Relaxed structures: P63/mmc GaSe(0001) on P63/mmc WS2(0001)

3 cells of GaSe(0001) on 4 of WS2(0001), with [01-10] along [11-20]; the film is strained by −2.7% and −2.7% in the plane and +1.6% along its normal. The learned potential PET-MAD placed the film on the substrate, for up to three pairs of terminations. DFT then relaxed up to 6 Å on each side of the interface, with the rest of the substrate held and the rest of the film rigid, and the same atoms of each slab alone.

The interface (18 Ga, 32 S, 18 Se and 16 W atoms), relaxed in r2SCAN+rVV10:
84
Lattice="6.3348 0 0 -3.1674 5.4861 0 0 0 60.48" pbc="T T F"
S 1.585 0.913 7.18
S 4.752 0.913 7.18
S 0.001 3.656 7.18
S 3.169 3.656 7.18
W -0.001 1.827 8.742
W 3.167 1.827 8.742
W -1.584 4.57 8.742
W 1.583 4.57 8.742
S 1.584 0.914 10.304
S 4.751 0.914 10.304
S 0 3.657 10.304
S 3.168 3.657 10.304
S 0 1.829 13.357
S 3.167 1.829 13.357
S -1.584 4.572 13.357
S 1.584 4.572 13.357
W 1.584 0.914 14.919
W 4.751 0.914 14.919
W 0 3.657 14.919
W 3.167 3.657 14.919
S 0 1.829 16.481
S 3.167 1.829 16.481
S -1.584 4.572 16.481
S 1.584 4.572 16.481
S 1.584 0.914 19.567
S 4.751 0.914 19.567
S 0 3.657 19.567
S 3.167 3.657 19.567
W 0 1.829 21.129
W 3.167 1.829 21.129
W -1.584 4.572 21.129
W 1.584 4.572 21.129
S 1.584 0.914 22.69
S 4.751 0.914 22.69
S 0 3.657 22.69
S 3.167 3.657 22.69
S 0.01 1.833 25.738
S 3.174 1.834 25.74
S -1.58 4.574 25.739
S 1.588 4.58 25.739
W 1.593 0.916 27.302
W 4.759 0.923 27.302
W 0.005 3.662 27.3
W 3.169 3.662 27.303
S 0.015 1.833 28.858
S 3.174 1.834 28.87
S -1.583 4.569 28.863
S 1.584 4.584 28.862
Se 2.294 0.053 32.236
Se -0.884 1.881 32.247
Se 2.295 3.705 32.238
Ga 4.402 0.047 33.441
Ga 1.236 1.879 33.438
Ga -1.933 3.713 33.443
Ga 4.403 0.051 35.867
Ga 1.235 1.881 35.865
Ga -1.932 3.711 35.868
Se 2.291 0.052 37.068
Se -0.876 1.881 37.068
Se 2.291 3.71 37.068
Se 4.407 0.051 40.364
Se 1.24 1.879 40.364
Se -1.928 3.708 40.364
Ga 2.295 0.05 41.57
Ga -0.872 1.879 41.57
Ga 2.295 3.708 41.57
Ga 2.289 0.053 44.002
Ga -0.879 1.882 44.002
Ga 2.289 3.711 44.002
Se 4.4 0.054 45.208
Se 1.233 1.883 45.208
Se -1.934 3.711 45.208
Se 2.289 0.053 48.504
Se -0.878 1.882 48.504
Se 2.289 3.711 48.504
Ga 4.402 0.053 49.705
Ga 1.234 1.882 49.705
Ga -1.933 3.71 49.705
Ga 4.4 0.049 52.137
Ga 1.233 1.878 52.137
Ga -1.935 3.707 52.137
Se 2.289 0.05 53.343
Se -0.878 1.879 53.343
Se 2.289 3.708 53.343

The strained slab of P63/mmc GaSe(0001) alone (18 Ga and 18 Se atoms), relaxed in r2SCAN+rVV10:
36
Lattice="6.3348 0 0 -3.1674 5.4861 0 0 0 34.56" pbc="T T F"
Se 2.292 0.052 6.724
Se -0.875 1.879 6.723
Se 2.295 3.71 6.722
Ga 4.402 0.051 7.929
Ga 1.236 1.882 7.93
Ga -1.931 3.709 7.929
Ga 4.405 0.052 10.363
Ga 1.237 1.882 10.362
Ga -1.929 3.71 10.364
Se 2.293 0.053 11.564
Se -0.874 1.882 11.564
Se 2.293 3.711 11.564
Se 4.409 0.052 14.859
Se 1.241 1.881 14.859
Se -1.926 3.709 14.859
Ga 2.297 0.052 16.066
Ga -0.871 1.88 16.066
Ga 2.297 3.709 16.066
Ga 2.291 0.054 18.498
Ga -0.877 1.883 18.498
Ga 2.291 3.712 18.498
Se 4.402 0.055 19.704
Se 1.235 1.884 19.704
Se -1.933 3.712 19.704
Se 2.291 0.054 23
Se -0.877 1.883 23
Se 2.291 3.712 23
Ga 4.404 0.054 24.2
Ga 1.236 1.883 24.2
Ga -1.931 3.712 24.2
Ga 4.402 0.05 26.633
Ga 1.235 1.879 26.633
Ga -1.933 3.708 26.633
Se 2.291 0.051 27.838
Se -0.876 1.88 27.838
Se 2.291 3.709 27.838
